Relaxed structures: P63/mmc Mg(0001) on I-4 Zr3Te(110)

5 cells of Mg(0001) on 1 of Zr3Te(110), with [1-100] along [001]; the film is strained by +3.8% and +2.3% in the plane and −1.4% along its normal. The learned potential PET-MAD placed the film on the substrate, for up to three pairs of terminations. DFT then relaxed up to 6 Å on each side of the interface, with the rest of the substrate held and the rest of the film rigid, and the same atoms of each slab alone.

The interface (25 Mg, 8 Te and 24 Zr atoms), relaxed in r2SCAN+rVV10:
57
Lattice="5.649 0 0 2.8245 8.0364 0 0 0 40.32" pbc="T T F"
Te 1.093 1.332 6.616
Te 7.21 6 7.164
Zr 3.91 0.934 7.564
Zr 4.361 6.733 7.906
Zr 5.786 3.671 8.184
Zr 2.803 4.289 9.53
Zr 1.526 1.289 9.659
Zr 6.93 7.059 9.99
Te 4.37 1.967 10.193
Te 4.101 6.625 10.749
Zr 5.863 4.206 11.268
Zr 5.724 0.776 12.52
Zr 2.609 2.53 12.603
Zr 2.609 5.507 12.936
Zr 5.724 7.26 13.019
Zr 5.865 3.852 14.258
Te 4.106 1.44 14.828
Te 4.367 6.077 15.347
Zr 1.289 0.984 15.498
Zr 7.184 6.747 15.804
Zr 2.75 3.769 16.012
Zr 5.588 4.249 17.529
Zr 4.362 1.297 17.777
Zr 4.093 7.053 18.064
Te 1.551 1.942 18.238
Te 6.916 6.611 18.721
Zr 3.037 4.198 19.283
Zr 2.896 0.779 20.641
Zr 5.489 2.492 20.669
Zr 5.39 5.475 20.855
Zr 2.91 7.268 21
Zr 2.744 3.972 22.093
Mg 1.356 1.26 23.299
Mg 4.184 1.402 23.392
Mg 6.878 6.564 23.437
Mg 5.613 3.893 23.545
Mg 4.074 6.357 23.661
Mg 2.771 3.833 25.395
Mg 2.716 0.521 26.002
Mg 5.606 2.24 26.087
Mg 5.615 5.447 26.147
Mg 2.696 7.188 26.123
Mg 0.886 0.641 28.6
Mg 3.711 2.248 28.6
Mg 6.535 3.856 28.6
Mg 3.711 5.463 28.6
Mg 6.535 7.07 28.6
Mg 2.768 0.646 31.177
Mg 5.593 2.254 31.177
Mg 2.768 3.861 31.177
Mg 5.593 5.468 31.177
Mg 2.768 7.076 31.177
Mg 0.885 0.642 33.756
Mg 3.709 2.25 33.756
Mg 6.534 3.857 33.756
Mg 3.709 5.464 33.756
Mg 6.534 7.072 33.756

The strained slab of P63/mmc Mg(0001) alone (25 Mg atoms), relaxed in r2SCAN+rVV10:
25
Lattice="5.649 0 0 2.8245 8.0364 0 0 0 24" pbc="T T F"
Mg 0.887 0.597 6.809
Mg 3.711 2.205 6.808
Mg 6.535 3.812 6.808
Mg 3.711 5.419 6.807
Mg 6.536 7.027 6.809
Mg 2.759 0.599 9.434
Mg 5.583 2.206 9.434
Mg 2.758 3.813 9.433
Mg 5.583 5.42 9.433
Mg 2.76 7.027 9.434
Mg 0.891 0.597 11.985
Mg 3.716 2.204 11.985
Mg 6.54 3.812 11.985
Mg 3.716 5.419 11.985
Mg 6.54 7.026 11.985
Mg 2.773 0.603 14.563
Mg 5.597 2.21 14.563
Mg 2.773 3.817 14.563
Mg 5.597 5.424 14.563
Mg 2.773 7.032 14.563
Mg 0.89 0.598 17.141
Mg 3.714 2.206 17.141
Mg 6.539 3.813 17.141
Mg 3.714 5.42 17.141
Mg 6.539 7.028 17.141

The interface (25 Mg, 8 Te and 24 Zr atoms), relaxed in r2SCAN+rVV10:
57
Lattice="5.649 0 0 2.8245 8.0364 0 0 0 40.32" pbc="T T F"
Te 4.37 2.056 6.744
Zr 2.596 4.407 6.77
Zr 1.516 1.403 6.957
Zr 7.032 7.237 7.419
Te 4.213 6.648 7.646
Zr 5.861 4.184 8.338
Zr 5.713 0.875 9.53
Zr 2.692 2.586 9.525
Zr 2.622 5.569 9.953
Zr 5.705 7.304 10.087
Zr 5.865 3.852 11.278
Te 4.106 1.44 11.849
Te 4.367 6.077 12.368
Zr 1.289 0.984 12.519
Zr 7.184 6.747 12.825
Zr 2.75 3.769 13.032
Zr 5.574 4.268 14.584
Zr 4.36 1.29 14.792
Zr 4.114 7.053 15.098
Te 1.543 1.96 15.249
Te 6.931 6.596 15.768
Zr 3.028 4.188 16.296
Zr 2.883 0.776 17.582
Zr 5.427 2.504 17.681
Zr 5.386 5.489 17.954
Zr 2.91 7.304 18.048
Zr 2.986 3.892 19.289
Te 1.332 1.409 19.969
Te 7.148 6.178 20.386
Zr 4.161 1.035 20.661
Zr 5.568 3.798 20.752
Zr 4.328 6.692 20.816
Mg 2.86 3.761 22.522
Mg 2.54 0.505 23.337
Mg 5.405 2.12 23.351
Mg 5.375 5.375 23.437
Mg 2.517 7.052 23.362
Mg 1.633 2.167 25.835
Mg 7.311 5.362 25.822
Mg 4.449 0.56 25.925
Mg 4.417 3.738 25.896
Mg 4.454 6.999 25.928
Mg 2.585 0.546 28.454
Mg 5.409 2.153 28.454
Mg 2.585 3.76 28.454
Mg 5.41 5.368 28.454
Mg 2.585 6.975 28.454
Mg 4.467 0.551 31.032
Mg 1.642 2.159 31.032
Mg 4.467 3.766 31.032
Mg 7.292 5.373 31.032
Mg 4.467 6.98 31.032
Mg 2.584 0.547 33.611
Mg 5.408 2.154 33.611
Mg 2.584 3.762 33.611
Mg 5.408 5.369 33.611
Mg 2.584 6.976 33.611

The interface (25 Mg, 8 Te and 24 Zr atoms), relaxed in r2SCAN+rVV10:
57
Lattice="5.649 0 0 2.8245 8.0364 0 0 0 40.32" pbc="T T F"
Zr 5.66 4.141 6.521
Zr 5.731 0.983 7.407
Zr 2.541 2.519 7.661
Zr 2.637 5.459 7.974
Zr 5.688 7.15 7.979
Zr 5.847 3.811 9.287
Te 4.133 1.36 9.777
Zr 1.312 0.897 10.409
Te 4.344 6.024 10.355
Zr 7.159 6.682 10.768
Zr 2.768 3.692 10.982
Zr 5.574 4.268 12.519
Zr 4.36 1.29 12.726
Zr 4.114 7.053 13.032
Te 1.543 1.96 13.183
Te 6.931 6.596 13.702
Zr 3.04 4.185 14.272
Zr 2.899 0.776 15.511
Zr 5.433 2.53 15.594
Zr 5.433 5.507 15.927
Zr 2.899 7.26 16.01
Zr 3.025 3.868 17.148
Te 1.354 1.548 17.946
Te 7.174 6.001 18.338
Zr 4.18 0.884 18.473
Zr 4.324 6.778 18.646
Zr 5.475 3.772 19.127
Zr 2.633 3.893 20.284
Zr 1.473 0.919 20.936
Zr 7.173 6.841 21.09
Te 4.338 1.749 21.191
Te 4.389 5.946 21.361
Mg 6.092 3.787 22.526
Mg 5.637 0.526 23.728
Mg 2.678 2.209 23.669
Mg 2.641 5.434 23.732
Mg 5.638 7.159 23.802
Mg 4.599 2.239 26.106
Mg 1.735 3.829 26.175
Mg 4.616 5.451 26.151
Mg 1.774 0.634 26.303
Mg 7.449 7.068 26.312
Mg 5.556 0.615 28.79
Mg 2.731 2.222 28.79
Mg 5.556 3.83 28.79
Mg 2.731 5.437 28.79
Mg 5.556 7.044 28.79
Mg 1.789 0.62 31.368
Mg 4.613 2.228 31.368
Mg 1.789 3.835 31.368
Mg 4.613 5.442 31.368
Mg 7.438 7.049 31.368
Mg 5.555 0.616 33.947
Mg 2.73 2.224 33.947
Mg 5.555 3.831 33.947
Mg 2.73 5.438 33.947
Mg 5.555 7.045 33.947

The slab of I-4 Zr3Te(110) alone (8 Te and 24 Zr atoms), relaxed in r2SCAN+rVV10:
32
Lattice="5.649 0 0 2.8245 8.0364 0 0 0 28.8" pbc="T T F"
Zr 5.66 4.141 6.704
Zr 5.731 0.983 7.59
Zr 2.541 2.519 7.843
Zr 2.637 5.459 8.157
Zr 5.688 7.15 8.161
Zr 5.847 3.811 9.47
Te 4.133 1.36 9.96
Te 4.344 6.024 10.538
Zr 1.312 0.897 10.592
Zr 7.159 6.682 10.951
Zr 2.768 3.692 11.165
Zr 5.574 4.268 12.701
Zr 4.36 1.29 12.909
Zr 4.114 7.053 13.215
Te 1.543 1.96 13.366
Te 6.931 6.596 13.885
Zr 3.04 4.185 14.455
Zr 2.899 0.776 15.694
Zr 5.433 2.53 15.777
Zr 5.433 5.507 16.11
Zr 2.899 7.26 16.193
Zr 3.029 3.824 17.443
Te 1.261 1.42 17.979
Te 7.167 6.11 18.488
Zr 4.088 1.03 18.763
Zr 4.331 6.775 19.045
Zr 5.608 3.775 19.217
Zr 2.893 4.333 20.5
Zr 1.529 1.357 20.86
Zr 6.671 7.022 21.156
Te 4.363 2.026 21.569
Te 3.853 6.686 22.073
